Relaxed structures from a DFT study of SbMe3 adsorbed on hydroxylated α-Al2O3(0001), with 15.3 bridging OH per nm²

They can include metastable forms and reference structures, such as a clean host or a free molecule. Learned potentials proposed many of the starting structures, and made any amorphous part.

The free adsorbate (C3H9Sb), relaxed in r2SCAN+rVV10:
13
C3H9Sb
Sb -0.401 0.325 -1.089
C -1.687 -0.582 0.396
H -1.113 -0.79 1.298
H -2.103 -1.51 0.007
H -2.507 0.094 0.636
C 0.457 1.743 0.302
H -0.272 2.517 0.538
H 1.334 2.212 -0.142
H 0.747 1.226 1.217
C 1.184 -1.124 -0.823
H 1.378 -1.261 0.24
H 0.892 -2.076 -1.264
H 2.09 -0.774 -1.316

A slab (Al49C3H30O84Sb), relaxed in r2SCAN+rVV10 with the first 35 atoms held:
167
Lattice="12.5758 0 0 -6.2879 10.891 0 0 0 28" pbc="T T F"
Al 0.001 0 5
Al 8.085 1.556 5
Al 3.594 3.112 5
Al -0.897 4.668 5
Al 7.187 6.224 5
Al 2.696 7.78 5
Al -1.796 9.335 5
O 11.002 0.59 5.137
O 1.299 1.069 5.137
O 3.871 1.453 5.137
O 6.511 2.146 5.137
O 9.383 2.625 5.137
O -0.621 3.009 5.137
O 2.019 3.702 5.137
O 4.892 4.181 5.137
O 7.464 4.565 5.137
O -2.472 5.258 5.137
O 0.401 5.737 5.137
O 2.972 6.121 5.137
O 5.612 6.814 5.137
O -4.091 7.293 5.137
O -1.519 7.677 5.137
O 1.121 8.369 5.137
O 3.994 8.848 5.137
O 6.565 9.233 5.137
O -3.37 9.925 5.137
O -0.498 10.404 5.137
O 2.074 10.789 5.137
Al 5.391 1.038 6.002
Al 0.899 2.594 6.002
Al 8.984 4.149 6.002
Al 4.492 5.705 6.002
Al 0.001 7.261 6.002
Al -4.49 8.817 6.002
Al 3.594 10.373 6.002
Al 2.695 0.521 6.281
Al 10.781 2.075 6.281
Al 6.289 3.63 6.28
Al 1.797 5.187 6.282
Al -2.694 6.742 6.28
Al 5.39 8.299 6.281
Al 0.9 9.854 6.281
O 4.275 0.066 7.279
O 6.79 0.558 7.276
O 9.601 0.931 7.278
O -0.217 1.623 7.28
O 2.297 2.117 7.277
O 5.108 2.489 7.278
O 7.87 3.175 7.28
O 10.382 3.672 7.277
O 0.614 4.047 7.279
O 3.377 4.733 7.281
O 5.89 5.226 7.277
O 8.698 5.601 7.279
O -1.116 6.292 7.283
O 1.398 6.783 7.279
O 4.208 7.156 7.279
O 6.971 7.843 7.28
O -3.093 8.338 7.281
O -0.285 8.711 7.28
O 2.48 9.399 7.28
O 4.995 9.892 7.279
O -4.775 10.267 7.28
Al 7.185 6.221 8.146
Al -1.797 9.338 8.146
Al 0.001 0.003 8.155
Al 8.09 1.551 8.151
Al 3.594 3.11 8.155
Al -0.897 4.667 8.154
Al 2.696 7.777 8.152
Al 5.39 1.041 8.608
Al 0.895 2.599 8.614
Al 8.982 4.143 8.61
Al 4.485 5.702 8.611
Al -0.004 7.264 8.613
Al -4.493 8.82 8.608
Al 3.598 10.371 8.614
O 8.365 0.116 9.461
O 11.197 0.467 9.47
O 1.113 0.965 9.46
O 3.873 1.685 9.456
O 6.7 2.026 9.465
O 9.202 2.513 9.461
O -0.624 3.237 9.465
O 2.203 3.596 9.469
O 4.708 4.075 9.467
O 7.459 4.78 9.46
O -2.292 5.15 9.463
O 0.207 5.638 9.47
O 2.968 6.345 9.464
O 5.793 6.694 9.467
O 8.29 7.188 9.471
O -1.53 7.906 9.473
O 1.303 8.258 9.47
O 3.81 8.741 9.469
O 6.571 9.441 9.471
O -3.189 9.821 9.472
O -0.677 10.299 9.457
Al 2.7 0.552 10.388
Al 10.791 2.065 10.392
Al 6.291 3.609 10.386
Al 1.793 5.189 10.392
Al -2.705 6.743 10.373
Al 5.393 8.291 10.39
Al 0.907 9.852 10.387
Al 0.011 0 10.731
Al 8.078 1.568 10.722
Al 3.577 3.145 10.733
Al -0.93 4.696 10.729
Al 7.146 6.203 10.713
Al 2.675 7.799 10.724
Al -1.804 9.377 10.706
O 4.09 0.005 11.605
O 6.947 0.439 11.607
H 4.837 0.625 11.636
O 9.617 1.096 11.566
O -0.403 1.538 11.612
O 2.438 2.029 11.59
H 0.355 2.147 11.625
O 5.118 2.641 11.561
O 7.669 3.089 11.623
O 10.515 3.561 11.593
H 8.433 3.689 11.637
O 0.611 4.232 11.571
O 3.17 4.665 11.63
O 6.032 5.081 11.608
O 8.704 5.783 11.555
O -1.348 6.235 11.625
O 1.545 6.675 11.611
O 4.216 7.321 11.57
O -3.001 8.288 11.617
O -0.286 8.877 11.572
O 2.275 9.32 11.629
O 5.173 9.765 11.617
O -4.733 10.553 11.63
H 3.917 5.286 11.653
H -0.592 6.846 11.651
O 6.744 7.706 11.652
H 7.58 8.186 11.674
H 3.02 9.945 11.651
H -4.299 9.723 11.848
H 7.34 0.164 12.439
H 2.725 1.644 12.422
H 6.419 4.8 12.44
H 1.932 6.387 12.441
H 9.787 1.333 12.483
H 5.287 2.871 12.474
H -1.769 3.288 12.468
H 0.775 4.473 12.482
H 8.896 5.949 12.477
H 4.38 7.586 12.475
H -2.622 7.998 12.452
H -0.125 9.159 12.472
H 5.559 9.501 12.456
H 1.112 2.763 13.766
H -5.694 10.666 13.814
C 0.602 2.893 14.719
C 6.297 10.686 14.734
Sb 11.435 1.617 14.758
H 0.31 3.937 14.842
H 5.638 9.818 14.784
H 1.269 2.61 15.535
H -5.612 10.677 15.596
C 11.238 1.682 16.917
H 10.536 0.919 17.249
H 10.864 2.658 17.227
H -0.366 1.505 17.378

A slab (Al49C3H30O84Sb), relaxed in r2SCAN+rVV10 with the first 35 atoms held:
167
Lattice="12.5758 0 0 -6.2879 10.891 0 0 0 28" pbc="T T F"
Al 0.001 0 5
Al 8.085 1.556 5
Al 3.594 3.112 5
Al -0.897 4.668 5
Al 7.187 6.224 5
Al 2.696 7.78 5
Al -1.796 9.335 5
O 11.002 0.59 5.137
O 1.299 1.069 5.137
O 3.871 1.453 5.137
O 6.511 2.146 5.137
O 9.383 2.625 5.137
O -0.621 3.009 5.137
O 2.019 3.702 5.137
O 4.892 4.181 5.137
O 7.464 4.565 5.137
O -2.472 5.258 5.137
O 0.401 5.737 5.137
O 2.972 6.121 5.137
O 5.612 6.814 5.137
O -4.091 7.293 5.137
O -1.519 7.677 5.137
O 1.121 8.369 5.137
O 3.994 8.848 5.137
O 6.565 9.233 5.137
O -3.37 9.925 5.137
O -0.498 10.404 5.137
O 2.074 10.789 5.137
Al 5.391 1.038 6.002
Al 0.899 2.594 6.002
Al 8.984 4.149 6.002
Al 4.492 5.705 6.002
Al 0.001 7.261 6.002
Al -4.49 8.817 6.002
Al 3.594 10.373 6.002
Al 2.694 0.521 6.281
Al 10.781 2.075 6.281
Al 6.289 3.63 6.28
Al 1.797 5.187 6.282
Al -2.694 6.742 6.28
Al 5.39 8.299 6.281
Al 0.9 9.854 6.281
O 4.275 0.066 7.279
O 6.791 0.558 7.276
O 9.601 0.931 7.279
O -0.217 1.622 7.281
O 2.296 2.116 7.277
O 5.107 2.489 7.277
O 7.87 3.175 7.28
O 10.382 3.672 7.277
O 0.614 4.047 7.279
O 3.378 4.733 7.281
O 5.89 5.226 7.276
O 8.698 5.601 7.278
O -1.116 6.292 7.282
O 1.398 6.783 7.279
O 4.208 7.156 7.28
O 6.97 7.844 7.28
O -3.093 8.338 7.281
O -0.285 8.712 7.28
O 2.48 9.399 7.281
O 4.995 9.893 7.281
O -4.776 10.267 7.28
Al 8.09 1.552 8.149
Al 7.185 6.221 8.145
Al -1.797 9.338 8.146
Al 0.002 0.003 8.157
Al 3.593 3.11 8.154
Al -0.897 4.667 8.153
Al 2.696 7.777 8.152
Al 5.388 1.041 8.608
Al 0.895 2.599 8.616
Al 8.983 4.144 8.61
Al 4.484 5.702 8.611
Al -0.004 7.263 8.613
Al -4.493 8.82 8.608
Al 3.598 10.371 8.614
O 8.366 0.116 9.464
O 11.192 0.466 9.478
O 1.111 0.964 9.462
O 3.872 1.685 9.455
O 6.699 2.027 9.464
O 9.202 2.514 9.463
O -0.625 3.237 9.463
O 2.203 3.598 9.466
O 4.708 4.076 9.467
O 7.459 4.779 9.46
O -2.292 5.152 9.459
O 0.207 5.637 9.47
O 2.968 6.345 9.465
O 5.793 6.693 9.467
O 8.29 7.188 9.47
O -1.53 7.907 9.472
O 1.304 8.258 9.469
O 3.811 8.742 9.47
O 6.57 9.441 9.47
O -3.19 9.821 9.473
O -0.677 10.299 9.457
Al 2.7 0.553 10.394
Al 10.793 2.069 10.397
Al 6.29 3.61 10.386
Al 1.792 5.188 10.395
Al -2.704 6.743 10.371
Al 5.394 8.289 10.386
Al 0.905 9.851 10.387
Al 0.01 0.001 10.733
Al 8.073 1.567 10.717
Al 3.577 3.145 10.731
Al -0.931 4.697 10.727
Al 7.148 6.201 10.713
Al 2.676 7.798 10.724
Al -1.805 9.378 10.707
O 4.087 0.003 11.606
O 6.945 0.438 11.607
H 4.831 0.627 11.642
O 9.608 1.1 11.582
O -0.411 1.533 11.616
O 2.433 2.034 11.58
H 0.344 2.147 11.642
O 5.117 2.642 11.561
O 7.671 3.088 11.624
O 10.517 3.563 11.594
H 8.434 3.691 11.632
O 0.609 4.228 11.569
O 3.17 4.665 11.632
O 6.033 5.081 11.609
O 8.706 5.781 11.552
O -1.349 6.236 11.621
O 1.543 6.675 11.608
H -0.591 6.845 11.65
O 4.217 7.322 11.572
O 6.751 7.708 11.649
O -3.001 8.287 11.617
O -0.287 8.878 11.571
O 2.274 9.318 11.63
O 5.185 9.756 11.628
O -4.737 10.554 11.633
H 3.916 5.288 11.655
H 7.591 8.182 11.659
H 3.017 9.944 11.659
H -4.302 9.728 11.865
H 7.342 0.159 12.436
H 2.685 1.681 12.436
H 6.42 4.801 12.441
H 1.917 6.389 12.444
H -2.622 7.991 12.45
H 5.619 9.462 12.434
H 9.738 1.432 12.473
H 5.284 2.871 12.474
H -1.736 3.344 12.478
H 0.765 4.435 12.489
H 8.91 5.928 12.473
H 4.37 7.602 12.475
H -0.127 9.156 12.473
H 4.348 10.731 13.734
H 1.212 0.735 13.762
C 1.115 1.292 14.694
H 1.856 2.092 14.726
C 10.695 0.212 14.756
Sb -0.87 2.122 14.782
H 9.688 0.323 15.161
H 4.966 10.401 15.377
H 1.262 0.629 15.547
C -0.912 2.28 16.944
H 10.656 2.52 17.281
H -0.237 3.07 17.272
H -0.599 1.333 17.383

A slab (Al49C3H30O84Sb), relaxed in r2SCAN+rVV10 with the first 35 atoms held:
167
Lattice="12.5758 0 0 -6.2879 10.891 0 0 0 28" pbc="T T F"
Al 0.001 0 5
Al 8.085 1.556 5
Al 3.594 3.112 5
Al -0.897 4.668 5
Al 7.187 6.224 5
Al 2.696 7.78 5
Al -1.796 9.335 5
O 11.002 0.59 5.137
O 1.299 1.069 5.137
O 3.871 1.453 5.137
O 6.511 2.146 5.137
O 9.383 2.625 5.137
O -0.621 3.009 5.137
O 2.019 3.702 5.137
O 4.892 4.181 5.137
O 7.464 4.565 5.137
O -2.472 5.258 5.137
O 0.401 5.737 5.137
O 2.972 6.121 5.137
O 5.612 6.814 5.137
O -4.091 7.293 5.137
O -1.519 7.677 5.137
O 1.121 8.369 5.137
O 3.994 8.848 5.137
O 6.565 9.233 5.137
O -3.37 9.925 5.137
O -0.498 10.404 5.137
O 2.074 10.789 5.137
Al 5.391 1.038 6.002
Al 0.899 2.594 6.002
Al 8.984 4.149 6.002
Al 4.492 5.705 6.002
Al 0.001 7.261 6.002
Al -4.49 8.817 6.002
Al 3.594 10.373 6.002
Al 2.695 0.519 6.281
Al 10.78 2.075 6.28
Al 6.289 3.631 6.281
Al 1.797 5.187 6.28
Al -2.694 6.742 6.281
Al 5.391 8.299 6.281
Al 0.899 9.854 6.28
O 4.275 0.066 7.282
O 6.789 0.559 7.279
O 9.598 0.933 7.278
O -0.216 1.622 7.279
O 2.298 2.115 7.277
O 5.106 2.489 7.28
O 7.868 3.177 7.281
O 10.381 3.671 7.278
O 0.614 4.045 7.278
O 3.378 4.734 7.279
O 5.891 5.227 7.279
O 8.699 5.6 7.279
O -1.114 6.289 7.28
O 1.399 6.782 7.278
O 4.209 7.156 7.279
O 6.97 7.845 7.281
O -3.092 8.338 7.279
O -0.283 8.713 7.279
O 2.479 9.4 7.28
O 4.993 9.894 7.278
O -4.774 10.267 7.279
Al 2.697 7.778 8.15
Al 0.003 0 8.151
Al 8.086 1.554 8.15
Al 3.593 3.111 8.151
Al -0.897 4.666 8.15
Al 7.188 6.222 8.152
Al -1.796 9.334 8.151
Al 5.385 1.04 8.612
Al 0.896 2.594 8.611
Al 8.98 4.15 8.611
Al 4.49 5.705 8.612
Al -0.002 7.261 8.61
Al -4.493 8.818 8.613
Al 3.593 10.373 8.61
O 8.362 0.121 9.461
O 11.185 0.477 9.467
O 1.11 0.961 9.46
O 3.867 1.675 9.466
O 6.693 2.031 9.472
O 9.196 2.52 9.466
O -0.623 3.234 9.463
O 2.204 3.594 9.461
O 4.705 4.076 9.467
O 7.461 4.788 9.464
O -2.289 5.146 9.467
O 0.213 5.633 9.466
O 2.971 6.344 9.464
O 5.796 6.701 9.47
O 8.298 7.187 9.465
O -1.52 7.902 9.463
O 1.308 8.257 9.464
O 3.808 8.743 9.466
O 6.564 9.455 9.465
O -3.186 9.814 9.472
O -0.684 10.301 9.467
Al 2.69 0.517 10.395
Al 10.781 2.073 10.385
Al 6.288 3.629 10.388
Al 1.797 5.184 10.386
Al -2.694 6.742 10.384
Al 5.392 8.297 10.388
Al 0.903 9.852 10.376
Al 12.554 0.02 10.722
Al 8.064 1.577 10.723
Al 3.569 3.13 10.722
Al -0.922 4.689 10.721
Al 7.164 6.244 10.724
Al 2.675 7.797 10.72
Al -1.814 9.355 10.722
O 6.951 0.436 11.619
H 4.815 0.618 11.636
O 9.605 1.099 11.568
O -0.423 1.544 11.624
O 2.423 2.007 11.578
H 0.334 2.155 11.639
O 5.11 2.655 11.572
O 7.661 3.097 11.629
O -2.046 3.555 11.61
H 8.416 3.71 11.649
O 0.619 4.216 11.568
O 3.17 4.651 11.63
O 6.042 5.11 11.614
H 3.923 5.266 11.65
O 8.707 5.767 11.567
O -1.323 6.21 11.627
O 1.55 6.667 11.611
H -0.569 6.824 11.648
O 4.215 7.321 11.568
O 6.765 7.766 11.63
O -2.943 8.224 11.605
O -0.267 8.873 11.558
O 2.275 9.32 11.627
O 5.14 9.778 11.611
H 3.033 9.93 11.647
O -4.772 10.442 11.58
O -2.212 10.877 11.632
H 7.516 8.382 11.654
H 7.391 0.124 12.414
H -1.644 3.268 12.433
H 6.446 4.819 12.435
H 1.951 6.378 12.434
H -2.562 7.926 12.434
H 5.541 9.498 12.437
H 9.773 1.362 12.472
H 2.675 1.769 12.476
H 5.254 2.941 12.473
H 0.781 4.48 12.473
H 8.882 6.015 12.474
H 4.383 7.584 12.473
H -0.048 9.102 12.46
H -4.62 10.737 12.482
H 5.791 1.166 13.718
H -1.644 9.108 13.91
C 5.385 1.279 14.722
Sb 3.401 0.433 14.802
C -2.197 9.28 14.831
H -3.041 8.591 14.878
H 5.344 2.339 14.98
H 6.02 0.764 15.444
H -1.546 9.125 15.691
C 3.25 0.593 16.958
H 3.084 1.631 17.242
H -3.875 10.886 17.317
H 4.172 0.236 17.416

A slab (Al49C3H30O84Sb), relaxed in r2SCAN+rVV10 with the first 35 atoms held:
167
Lattice="12.5758 0 0 -6.2879 10.891 0 0 0 28" pbc="T T F"
Al 0.001 0 5
Al 8.085 1.556 5
Al 3.594 3.112 5
Al -0.897 4.668 5
Al 7.187 6.224 5
Al 2.696 7.78 5
Al -1.796 9.335 5
O 11.002 0.59 5.137
O 1.299 1.069 5.137
O 3.871 1.453 5.137
O 6.511 2.146 5.137
O 9.383 2.625 5.137
O -0.621 3.009 5.137
O 2.019 3.702 5.137
O 4.892 4.181 5.137
O 7.464 4.565 5.137
O -2.472 5.258 5.137
O 0.401 5.737 5.137
O 2.972 6.121 5.137
O 5.612 6.814 5.137
O -4.091 7.293 5.137
O -1.519 7.677 5.137
O 1.121 8.369 5.137
O 3.994 8.848 5.137
O 6.565 9.233 5.137
O -3.37 9.925 5.137
O -0.498 10.404 5.137
O 2.074 10.789 5.137
Al 5.391 1.038 6.002
Al 0.899 2.594 6.002
Al 8.984 4.149 6.002
Al 4.492 5.705 6.002
Al 0.001 7.261 6.002
Al -4.49 8.817 6.002
Al 3.594 10.373 6.002
Al 2.695 0.519 6.281
Al 10.78 2.075 6.281
Al 6.289 3.631 6.281
Al 1.797 5.187 6.281
Al -2.694 6.742 6.281
Al 5.391 8.299 6.281
Al 0.899 9.854 6.28
O 4.275 0.066 7.282
O 6.788 0.559 7.279
O 9.598 0.933 7.278
O -0.217 1.622 7.279
O 2.298 2.115 7.277
O 5.106 2.489 7.28
O 7.868 3.177 7.282
O 10.381 3.671 7.278
O 0.614 4.045 7.278
O 3.378 4.734 7.28
O 5.891 5.227 7.279
O 8.699 5.6 7.279
O -1.115 6.289 7.28
O 1.399 6.782 7.278
O 4.209 7.156 7.279
O 6.97 7.845 7.281
O -3.092 8.338 7.279
O -0.283 8.713 7.279
O 2.479 9.4 7.28
O 4.993 9.894 7.278
O -4.774 10.267 7.279
Al 2.697 7.777 8.15
Al 0.002 0 8.151
Al 8.086 1.554 8.151
Al 3.593 3.111 8.151
Al -0.897 4.666 8.15
Al 7.187 6.222 8.152
Al -1.796 9.334 8.151
Al 5.385 1.039 8.612
Al 0.896 2.594 8.611
Al 8.979 4.15 8.612
Al 4.49 5.705 8.612
Al -0.002 7.261 8.61
Al -4.494 8.818 8.613
Al 3.592 10.373 8.61
O 8.361 0.121 9.462
O 11.184 0.477 9.467
O 1.109 0.961 9.46
O 3.867 1.675 9.466
O 6.692 2.031 9.472
O 9.196 2.52 9.466
O -0.623 3.233 9.463
O 2.203 3.594 9.461
O 4.705 4.076 9.467
O 7.461 4.788 9.465
O -2.289 5.146 9.467
O 0.213 5.633 9.466
O 2.971 6.343 9.464
O 5.796 6.701 9.47
O 8.297 7.187 9.466
O -1.52 7.901 9.463
O 1.307 8.257 9.465
O 3.808 8.743 9.466
O 6.564 9.455 9.465
O -3.187 9.814 9.472
O -0.684 10.301 9.468
Al 2.689 0.517 10.394
Al 10.781 2.074 10.385
Al 6.288 3.629 10.388
Al 1.797 5.184 10.386
Al -2.695 6.742 10.384
Al 5.392 8.297 10.388
Al 0.903 9.852 10.377
Al 12.553 0.02 10.722
Al 8.063 1.577 10.723
Al 3.569 3.129 10.722
Al -0.922 4.689 10.722
Al 7.164 6.244 10.724
Al 2.675 7.797 10.721
Al -1.815 9.355 10.722
O 6.95 0.436 11.62
H 4.814 0.618 11.635
O 9.604 1.099 11.568
O -0.424 1.544 11.624
O 2.422 2.007 11.576
H 0.333 2.155 11.638
O 5.109 2.654 11.571
O 7.661 3.097 11.63
O -2.046 3.555 11.61
H 8.415 3.71 11.65
O 0.618 4.216 11.569
O 3.169 4.65 11.63
O 6.041 5.109 11.614
O 8.706 5.767 11.567
O -1.324 6.211 11.628
O 1.55 6.667 11.611
H -0.57 6.825 11.649
O 4.215 7.321 11.569
O 6.764 7.766 11.631
O -2.945 8.224 11.604
O -0.269 8.874 11.561
O 2.275 9.319 11.627
O 5.14 9.778 11.611
H 3.032 9.93 11.646
O -4.773 10.442 11.578
O -2.213 10.877 11.632
H 3.922 5.265 11.651
H 7.515 8.383 11.654
H 7.391 0.126 12.416
H -1.645 3.267 12.433
H 6.444 4.819 12.436
H 1.95 6.378 12.434
H -2.566 7.928 12.435
H 5.541 9.498 12.437
H 9.773 1.362 12.472
H 2.67 1.768 12.475
H 5.257 2.934 12.474
H 0.782 4.478 12.474
H 8.882 6.014 12.474
H 4.382 7.584 12.473
H -0.057 9.112 12.462
H -4.622 10.737 12.48
H 5.751 1.128 13.731
H -1.661 9.084 13.937
C 5.337 1.244 14.732
Sb 3.349 0.406 14.79
H -3.105 8.564 14.83
C -2.259 9.25 14.831
H 5.297 2.304 14.987
H 5.964 0.728 15.46
H -1.649 9.083 15.719
C 3.165 0.572 16.943
H 2.997 1.612 17.221
H -3.967 10.868 17.29
H 4.079 0.214 17.417
